Relaxed structures from a DFT study of the Σ13 (431)[-111] symmetric tilt grain boundary in fcc Al

They can include metastable forms and reference structures, such as a clean host or a free molecule. Learned potentials proposed many of the starting structures, and made any amorphous part.

One form of the boundary (Al70), relaxed in r2SCAN:
70
Lattice="6.9189 0 0 2.3063 5.88 0 0 0 28.292" pbc="T T T"
Al 3.472 0.692 0.381
Al 1.152 2.245 0.745
Al 5.762 3.856 1.09
Al 3.49 5.418 1.558
Al 5.779 1.125 1.953
Al 3.432 2.742 2.346
Al 8.079 4.351 2.563
Al 3.504 0.004 3.188
Al 1.155 1.455 3.562
Al 5.802 3.181 3.745
Al 3.889 4.908 5.048
Al 5.838 0.529 5.06
Al 3.539 2.074 5.058
Al 8.274 3.706 5.06
Al 5.798 3.179 6.37
Al 1.153 1.451 6.554
Al 3.497 0.001 6.927
Al 8.072 4.348 7.556
Al 3.425 2.739 7.77
Al 5.773 1.123 8.163
Al 3.484 5.416 8.561
Al 5.754 3.853 9.027
Al 1.145 2.242 9.372
Al 3.465 0.689 9.736
Al 8.067 4.988 10.219
Al 3.449 3.389 10.564
Al 5.767 1.808 10.944
Al 1.158 0.218 11.322
Al 5.757 4.528 11.756
Al 8.068 2.939 12.131
Al 3.461 1.35 12.507
Al 8.06 5.659 12.942
Al 3.452 4.07 13.319
Al 5.769 2.488 13.699
Al 1.151 0.89 14.044
Al 5.753 5.188 14.526
Al 8.074 3.635 14.891
Al 3.464 2.024 15.236
Al 5.735 0.462 15.704
Al 3.446 4.755 16.099
Al 5.793 3.138 16.492
Al 1.146 1.529 16.709
Al 5.722 5.876 17.334
Al 8.07 4.425 17.708
Al 3.423 2.699 17.891
Al 5.336 0.972 19.194
Al 0.951 2.174 19.206
Al 5.686 3.806 19.204
Al 3.388 5.351 19.206
Al 3.427 2.701 20.516
Al 8.072 4.429 20.7
Al 5.728 5.879 21.073
Al 1.153 1.531 21.702
Al 5.8 3.141 21.916
Al 3.452 4.757 22.309
Al 5.742 0.464 22.707
Al 3.471 2.027 23.173
Al 8.08 3.637 23.518
Al 5.76 5.191 23.882
Al 1.159 0.892 24.365
Al 5.776 2.491 24.71
Al 3.459 4.072 25.09
Al 8.067 5.662 25.468
Al 3.468 1.352 25.902
Al 1.157 2.941 26.277
Al 5.764 4.53 26.653
Al 1.165 0.221 27.088
Al 5.774 1.81 27.465
Al 3.456 3.392 27.845
Al 8.074 4.99 28.19

One form of the boundary (Al70), relaxed in r2SCAN:
70
Lattice="6.9189 0 0 2.3063 5.88 0 0 0 28.2919" pbc="T T T"
Al 8.064 5.66 0.002
Al 3.465 1.351 0.437
Al 1.153 2.94 0.813
Al 5.76 4.529 1.188
Al 1.162 0.22 1.623
Al 5.77 1.809 2
Al 3.453 3.39 2.38
Al 8.07 4.989 2.725
Al 3.469 0.691 3.208
Al 1.148 2.244 3.572
Al 5.758 3.855 3.917
Al 3.487 5.417 4.385
Al 5.776 1.124 4.781
Al 3.429 2.741 5.174
Al 8.076 4.35 5.389
Al 3.5 0.002 6.017
Al 1.154 1.453 6.39
Al 5.8 3.18 6.573
Al 5.838 0.529 7.886
Al 3.539 2.074 7.886
Al 8.274 3.706 7.886
Al 3.889 4.908 7.886
Al 5.8 3.18 9.198
Al 1.154 1.453 9.382
Al 3.5 0.002 9.755
Al 8.076 4.35 10.383
Al 3.429 2.741 10.598
Al 5.776 1.124 10.991
Al 3.487 5.417 11.387
Al 5.758 3.855 11.854
Al 1.148 2.244 12.199
Al 3.469 0.691 12.564
Al 8.07 4.989 13.046
Al 3.453 3.39 13.392
Al 5.77 1.809 13.772
Al 1.162 0.22 14.148
Al 5.76 4.529 14.583
Al 1.153 2.94 14.959
Al 3.465 1.351 15.334
Al 8.064 5.66 15.769
Al 3.455 4.071 16.146
Al 5.772 2.489 16.526
Al 1.155 0.891 16.871
Al 5.757 5.189 17.354
Al 8.077 3.636 17.718
Al 3.467 2.025 18.063
Al 5.738 0.463 18.531
Al 3.449 4.756 18.927
Al 5.797 3.139 19.32
Al 1.15 1.53 19.535
Al 5.725 5.878 20.163
Al 8.071 4.427 20.536
Al 3.425 2.7 20.719
Al 5.336 0.972 22.032
Al 0.951 2.174 22.032
Al 5.686 3.806 22.032
Al 3.388 5.351 22.032
Al 3.425 2.7 23.344
Al 8.071 4.427 23.528
Al 5.725 5.878 23.901
Al 1.15 1.53 24.529
Al 5.797 3.139 24.744
Al 3.449 4.756 25.137
Al 5.738 0.463 25.533
Al 3.467 2.025 26
Al 8.077 3.636 26.345
Al 5.757 5.189 26.709
Al 1.155 0.891 27.192
Al 5.772 2.489 27.538
Al 3.455 4.071 27.917

One form of the boundary (Al138), relaxed in r2SCAN:
138
Lattice="6.9189 0 0 -2.3063 11.7599 0 0 0 27.9146" pbc="T T T"
Al 5.766 3.518 0.11
Al 1.146 9.361 0.173
Al 3.461 5.098 0.515
Al -1.149 10.951 0.531
Al 5.762 0.809 0.9
Al 1.152 6.662 0.915
Al 3.467 2.399 1.258
Al -1.153 8.241 1.321
Al 1.157 3.959 1.718
Al 3.458 9.827 1.728
Al 5.765 5.538 2.102
Al 1.147 11.406 2.081
Al 1.145 1.25 2.43
Al 3.465 7.134 2.464
Al 5.785 2.847 2.913
Al 1.159 8.674 2.914
Al 3.461 4.417 3.279
Al -1.165 10.258 3.287
Al 5.741 0.117 3.637
Al 1.15 5.999 3.672
Al 3.466 1.731 3.917
Al -1.123 7.571 4.127
Al 1.176 3.273 4.499
Al 3.472 9.141 4.521
Al 1.122 10.653 4.819
Al 5.759 4.894 4.905
Al 1.137 0.562 5.1
Al 3.467 6.495 5.158
Al 5.873 2.178 5.749
Al 1.189 8.027 5.807
Al 3.489 3.707 6.066
Al -1.169 9.492 6.167
Al 3.45 11.185 6.339
Al 3.476 1.019 6.438
Al 1.169 5.323 6.361
Al 1.153 0.033 7.694
Al 1.308 2.748 7.694
Al 5.828 4.226 7.694
Al 3.637 5.88 7.694
Al -0.732 7.07 7.694
Al 3.496 8.589 7.694
Al 1.159 10.154 7.694
Al 3.476 1.019 8.95
Al 1.169 5.323 9.027
Al 3.45 11.185 9.049
Al -1.169 9.492 9.221
Al 3.489 3.707 9.322
Al 5.873 2.178 9.639
Al 1.189 8.027 9.581
Al 3.467 6.495 10.23
Al 1.137 0.562 10.288
Al 5.759 4.894 10.483
Al 1.122 10.653 10.568
Al 1.176 3.273 10.889
Al 3.472 9.141 10.867
Al -1.123 7.571 11.261
Al 3.466 1.731 11.471
Al 1.15 5.999 11.716
Al 5.741 0.117 11.751
Al 3.461 4.417 12.109
Al -1.165 10.258 12.101
Al 5.785 2.847 12.475
Al 1.159 8.674 12.474
Al 3.465 7.134 12.924
Al 1.145 1.25 12.958
Al 5.765 5.538 13.286
Al 1.147 11.406 13.306
Al 1.157 3.959 13.669
Al 3.458 9.827 13.66
Al 3.467 2.399 14.13
Al -1.153 8.241 14.067
Al 5.762 0.809 14.488
Al 1.152 6.662 14.473
Al 3.461 5.098 14.873
Al -1.149 10.951 14.857
Al 1.146 9.361 15.215
Al 5.766 3.518 15.278
Al 1.155 1.933 15.685
Al 3.456 7.801 15.676
Al 3.466 0.354 16.039
Al -1.152 6.221 16.059
Al 1.148 4.626 16.422
Al 3.467 10.51 16.387
Al 3.453 3.086 16.871
Al -1.173 8.913 16.87
Al 5.778 1.502 17.244
Al 1.151 7.343 17.236
Al 3.462 5.761 17.63
Al -1.128 11.643 17.594
Al 1.147 10.029 17.875
Al 5.735 4.189 18.084
Al 1.141 2.619 18.478
Al 3.437 8.487 18.456
Al 3.491 1.107 18.777
Al -1.147 6.866 18.862
Al 1.146 5.265 19.116
Al 3.476 11.198 19.057
Al -1.26 9.582 19.707
Al 3.424 3.733 19.764
Al 1.124 8.053 20.023
Al 5.781 2.268 20.124
Al 1.162 0.575 20.296
Al 3.444 6.437 20.318
Al 1.137 10.741 20.395
Al 3.454 1.606 21.651
Al 1.117 3.171 21.651
Al 5.345 4.69 21.651
Al 0.976 5.88 21.651
Al -1.215 7.534 21.651
Al 3.305 9.011 21.651
Al 3.46 11.727 21.651
Al 1.137 10.741 22.908
Al 1.162 0.575 23.006
Al 3.444 6.437 22.984
Al 5.781 2.268 23.179
Al 1.124 8.053 23.279
Al 3.424 3.733 23.538
Al -1.26 9.582 23.596
Al 1.146 5.265 24.187
Al 3.476 11.198 24.245
Al -1.147 6.866 24.441
Al 3.491 1.107 24.526
Al 1.141 2.619 24.824
Al 3.437 8.487 24.846
Al 5.735 4.189 25.218
Al 1.147 10.029 25.428
Al 3.462 5.761 25.673
Al -1.128 11.643 25.708
Al 5.778 1.502 26.058
Al 1.151 7.343 26.066
Al 3.453 3.086 26.431
Al -1.173 8.913 26.432
Al 1.148 4.626 26.881
Al 3.467 10.51 26.915
Al -1.152 6.221 27.243
Al 3.466 0.354 27.264
Al 1.155 1.933 27.618
Al 3.456 7.801 27.627

One form of the boundary (Al140), relaxed in r2SCAN:
140
Lattice="11.5316 -5.88 0 2.3063 5.88 0 0 0 28.326" pbc="T T T"
Al 1.259 1.279 0.156
Al 8.197 1.274 0.223
Al 5.887 2.873 0.499
Al 10.507 -3.022 0.702
Al 3.571 4.444 0.969
Al 8.204 -1.447 1.054
Al 5.89 0.135 1.351
Al 12.791 0.145 1.403
Al 3.569 1.755 1.646
Al 8.231 -4.171 1.922
Al 5.928 -2.591 2.19
Al 12.806 -2.579 2.231
Al 3.576 -0.996 2.501
Al 10.481 -0.968 2.681
Al 1.249 0.613 2.877
Al 8.191 0.629 2.965
Al 5.88 2.254 3.169
Al 10.577 -3.709 3.535
Al 3.568 3.762 3.766
Al 8.249 -2.156 3.857
Al 5.871 -0.609 4.063
Al 12.761 -0.546 4.126
Al 3.575 1.064 4.249
Al 8.343 2.707 5.099
Al 10.865 1.219 5.28
Al 1.418 2.739 5.4
Al 10.501 -1.72 5.505
Al 3.493 -1.631 5.466
Al 1.214 0.01 5.517
Al 8.346 -0.015 5.585
Al 5.998 1.501 5.64
Al 12.63 -0.577 6.85
Al 3.465 1.007 6.816
Al 5.713 -0.84 6.91
Al 7.994 -2.372 7.029
Al 3.411 3.726 7.239
Al 10.327 -3.776 7.465
Al 5.633 2.224 8.023
Al 1.056 0.576 8.142
Al 7.891 0.568 8.124
Al 10.224 -1.028 8.271
Al 3.381 -1.044 8.548
Al 12.58 -2.616 8.754
Al 5.71 -2.661 8.912
Al 10.291 1.644 9.124
Al 3.321 1.707 9.41
Al 12.546 0.086 9.59
Al 5.651 0.056 9.714
Al 7.987 -1.512 9.975
Al 3.339 4.399 10.052
Al 10.277 -3.073 10.309
Al 5.646 2.825 10.614
Al 1.01 1.227 10.863
Al 7.959 1.206 10.862
Al 10.267 -0.374 11.147
Al 3.336 -0.36 11.29
Al 5.667 -1.955 11.646
Al 12.571 -1.953 11.559
Al 7.972 -3.547 11.923
Al 3.326 2.362 12.107
Al 10.254 -5.118 12.366
Al 5.642 0.756 12.458
Al 7.964 -0.832 12.761
Al 3.339 5.063 12.816
Al 10.269 -2.415 13.096
Al 5.637 3.491 13.303
Al 1.026 1.901 13.614
Al 7.945 1.891 13.59
Al 10.263 0.308 13.919
Al 3.336 0.315 14.039
Al 12.578 -1.279 14.319
Al 5.641 -1.274 14.386
Al 7.951 -2.873 14.662
Al 3.331 3.022 14.865
Al 10.267 -4.444 15.132
Al 5.634 1.447 15.217
Al 7.947 -0.135 15.514
Al 1.047 -0.145 15.566
Al 10.269 -1.755 15.809
Al 5.607 4.171 16.085
Al 1.032 2.579 16.394
Al 7.91 2.591 16.353
Al 10.262 0.996 16.664
Al 3.357 0.968 16.844
Al 12.589 -0.613 17.04
Al 5.647 -0.629 17.128
Al 7.958 -2.254 17.332
Al 3.261 3.709 17.698
Al 10.27 -3.762 17.929
Al 5.588 2.156 18.02
Al 7.967 0.609 18.226
Al 1.077 0.546 18.289
Al 10.263 -1.064 18.412
Al 5.495 -2.707 19.262
Al 2.973 -1.219 19.443
Al 12.42 -2.739 19.563
Al 10.345 1.631 19.629
Al 5.492 0.015 19.748
Al 12.624 -0.01 19.68
Al 3.337 1.72 19.668
Al 7.84 -1.501 19.803
Al 10.373 -1.007 20.979
Al 1.208 0.577 21.013
Al 8.125 0.84 21.073
Al 5.844 2.372 21.192
Al 10.427 -3.726 21.402
Al 3.511 3.776 21.628
Al 8.205 -2.224 22.186
Al 5.947 -0.568 22.287
Al 12.782 -0.576 22.305
Al 3.614 1.028 22.434
Al 10.457 1.044 22.711
Al 1.258 2.616 22.917
Al 8.128 2.661 23.075
Al 3.547 -1.644 23.287
Al 10.517 -1.707 23.573
Al 1.292 -0.086 23.753
Al 8.187 -0.056 23.877
Al 5.851 1.512 24.138
Al 10.499 -4.399 24.215
Al 3.561 3.073 24.472
Al 8.192 -2.825 24.777
Al 5.878 -1.206 25.025
Al 12.828 -1.227 25.026
Al 3.57 0.374 25.31
Al 10.502 0.36 25.453
Al 1.267 1.953 25.722
Al 8.171 1.955 25.809
Al 5.866 3.547 26.086
Al 10.512 -2.362 26.27
Al 3.584 5.118 26.529
Al 8.196 -0.756 26.621
Al 5.874 0.832 26.924
Al 10.499 -5.063 26.979
Al 3.569 2.415 27.259
Al 8.201 -3.491 27.466
Al 5.893 -1.891 27.753
Al 12.812 -1.901 27.777
Al 3.575 -0.308 28.082
Al 10.501 -0.315 28.202

One form of the boundary (Al70), relaxed in r2SCAN:
70
Lattice="6.9189 0 0 2.3063 5.88 0 0 0 28.2921" pbc="T T T"
Al 2.311 1.809 0.357
Al 6.912 3.39 0.737
Al 4.611 4.989 1.082
Al 6.928 0.691 1.565
Al 4.608 2.244 1.929
Al 2.298 3.855 2.274
Al 6.946 5.417 2.741
Al 2.317 1.124 3.138
Al 6.888 2.741 3.53
Al 4.616 4.35 3.746
Al 0.041 0.002 4.373
Al 4.614 1.453 4.747
Al 2.341 3.18 4.93
Al 2.378 0.529 6.243
Al 6.999 2.074 6.243
Al 4.815 3.706 6.243
Al 7.349 4.908 6.243
Al 2.341 3.18 7.555
Al 4.614 1.453 7.739
Al 0.041 0.002 8.112
Al 4.616 4.35 8.74
Al 6.888 2.741 8.955
Al 2.317 1.124 9.347
Al 6.946 5.417 9.744
Al 2.298 3.855 10.211
Al 4.608 2.244 10.556
Al 6.928 0.691 10.92
Al 4.611 4.989 11.403
Al 6.912 3.39 11.748
Al 2.311 1.809 12.128
Al 4.621 0.22 12.505
Al 2.301 4.529 12.94
Al 4.613 2.94 13.316
Al 6.924 1.351 13.691
Al 4.604 5.66 14.126
Al 6.915 4.071 14.503
Al 2.313 2.489 14.883
Al 4.614 0.891 15.228
Al 2.297 5.189 15.711
Al 4.617 3.636 16.075
Al 6.927 2.025 16.42
Al 2.279 0.463 16.888
Al 6.909 4.756 17.284
Al 2.337 3.139 17.676
Al 4.609 1.53 17.892
Al 9.184 5.878 18.519
Al 4.612 4.427 18.893
Al 6.884 2.7 19.076
Al 1.876 0.972 20.389
Al 4.41 2.174 20.389
Al 2.227 3.806 20.389
Al 6.847 5.351 20.389
Al 6.884 2.7 21.701
Al 4.612 4.427 21.885
Al 9.184 5.878 22.258
Al 4.609 1.53 22.886
Al 2.337 3.139 23.101
Al 6.909 4.756 23.493
Al 2.279 0.463 23.89
Al 6.927 2.025 24.357
Al 4.617 3.636 24.702
Al 2.297 5.189 25.066
Al 4.614 0.891 25.549
Al 2.313 2.489 25.894
Al 6.915 4.071 26.274
Al 4.604 5.66 26.651
Al 6.924 1.351 27.086
Al 4.613 2.94 27.462
Al 2.301 4.529 27.837
Al 4.621 0.22 28.272

The cleaved cell (Al70), relaxed in r2SCAN:
70
Lattice="6.9189 0 0 2.3063 5.88 0 0 0 41.292" pbc="T T F"
Al 8.238 3.636 6.976
Al 3.542 2.068 7.363
Al 5.784 0.412 7.642
Al 3.544 4.74 8.115
Al 5.862 3.18 8.343
Al 1.19 1.526 8.765
Al 5.814 5.84 9.189
Al 8.14 4.256 9.655
Al 3.532 2.667 10.053
Al 5.834 1.108 10.379
Al 3.524 5.376 10.812
Al 5.826 3.798 11.172
Al 1.218 2.211 11.553
Al 3.526 0.627 11.957
Al 8.128 4.949 12.38
Al 3.518 3.362 12.798
Al 5.829 1.786 13.165
Al 1.199 0.205 13.555
Al 5.812 4.499 13.96
Al 1.202 2.931 14.344
Al 3.507 1.337 14.733
Al 8.1 5.641 15.161
Al 3.491 4.066 15.552
Al 5.804 2.485 15.934
Al 1.181 0.887 16.278
Al 5.78 5.178 16.756
Al 8.102 3.627 17.127
Al 3.488 2.021 17.464
Al 5.759 0.464 17.918
Al 3.469 4.762 18.331
Al 5.811 3.132 18.742
Al 1.161 1.528 18.941
Al 3.429 0.013 19.551
Al 8.07 4.448 19.937
Al 3.412 2.716 20.124
Al 0.915 2.209 21.431
Al 5.663 3.847 21.438
Al 5.307 1.01 21.455
Al 3.362 5.379 21.455
Al 3.385 2.737 22.747
Al 8.035 4.458 22.923
Al 3.383 0.032 23.301
Al 1.111 1.561 23.936
Al 5.767 3.163 24.141
Al 3.418 4.787 24.539
Al 5.709 0.49 24.931
Al 3.439 2.057 25.392
Al 8.048 3.669 25.735
Al 5.735 5.217 26.098
Al 1.136 0.92 26.594
Al 5.757 2.521 26.945
Al 3.445 4.095 27.325
Al 8.052 5.686 27.702
Al 3.458 1.377 28.132
Al 8.069 2.967 28.49
Al 5.753 4.547 28.899
Al 1.151 0.223 29.34
Al 5.767 1.808 29.735
Al 3.454 3.401 30.116
Al 8.059 4.983 30.463
Al 3.453 0.711 30.908
Al 1.154 2.274 31.231
Al 5.764 3.86 31.633
Al 3.439 5.447 32.096
Al 5.731 1.137 32.52
Al 3.486 2.792 32.949
Al 8.076 4.35 33.161
Al 3.4 0.021 33.64
Al 1.164 1.689 33.918
Al 5.856 3.248 34.316

The cleaved cell (Al70), relaxed in r2SCAN:
70
Lattice="6.9189 0 0 2.3063 5.88 0 0 0 41.292" pbc="T T F"
Al 3.56 2.739 6.805
Al 5.786 1.171 7.2
Al 3.405 5.384 7.481
Al 5.783 3.842 7.965
Al 1.187 2.28 8.187
Al 3.433 0.625 8.606
Al 8.058 4.942 9.037
Al 3.468 3.355 9.493
Al 5.779 1.765 9.896
Al 1.154 0.2 10.213
Al 5.768 4.478 10.667
Al 1.165 2.902 11.01
Al 3.473 1.303 11.383
Al 8.075 5.608 11.819
Al 3.459 4.045 12.238
Al 5.781 2.465 12.637
Al 1.166 0.873 12.96
Al 5.762 5.177 13.449
Al 8.08 3.618 13.813
Al 3.466 2.011 14.149
Al 5.74 0.446 14.601
Al 3.449 4.745 15.015
Al 5.79 3.124 15.44
Al 1.138 1.508 15.648
Al 5.721 5.878 16.246
Al 8.063 4.442 16.62
Al 3.401 2.706 16.804
Al 5.335 1.011 18.077
Al 0.938 2.226 18.129
Al 5.673 3.844 18.128
Al 3.381 5.396 18.093
Al 3.42 2.759 19.429
Al 8.075 4.478 19.609
Al 3.42 0.052 19.977
Al 1.155 1.572 20.617
Al 5.803 3.185 20.823
Al 3.458 4.804 21.236
Al 5.739 0.508 21.632
Al 3.477 2.07 22.083
Al 8.082 3.675 22.426
Al 5.766 5.237 22.795
Al 1.165 0.937 23.282
Al 5.787 2.534 23.618
Al 3.475 4.11 24.009
Al 8.079 5.693 24.403
Al 3.479 1.395 24.811
Al 1.181 2.981 25.196
Al 5.786 4.556 25.58
Al 1.172 0.254 26.005
Al 5.798 1.839 26.378
Al 3.49 3.42 26.786
Al 8.1 5.009 27.183
Al 3.488 0.703 27.573
Al 1.191 2.291 27.954
Al 5.809 3.871 28.363
Al 3.496 5.44 28.764
Al 5.804 1.157 29.142
Al 3.501 2.738 29.547
Al 8.109 4.303 29.949
Al 3.492 0.038 30.355
Al 1.197 1.609 30.692
Al 5.817 3.225 31.112
Al 3.491 4.754 31.535
Al 5.783 0.493 31.839
Al 3.502 2.094 32.336
Al 8.155 3.641 32.755
Al 5.779 5.25 33.171
Al 1.193 0.927 33.4
Al 5.833 2.528 33.785
Al 8.128 5.793 34.487
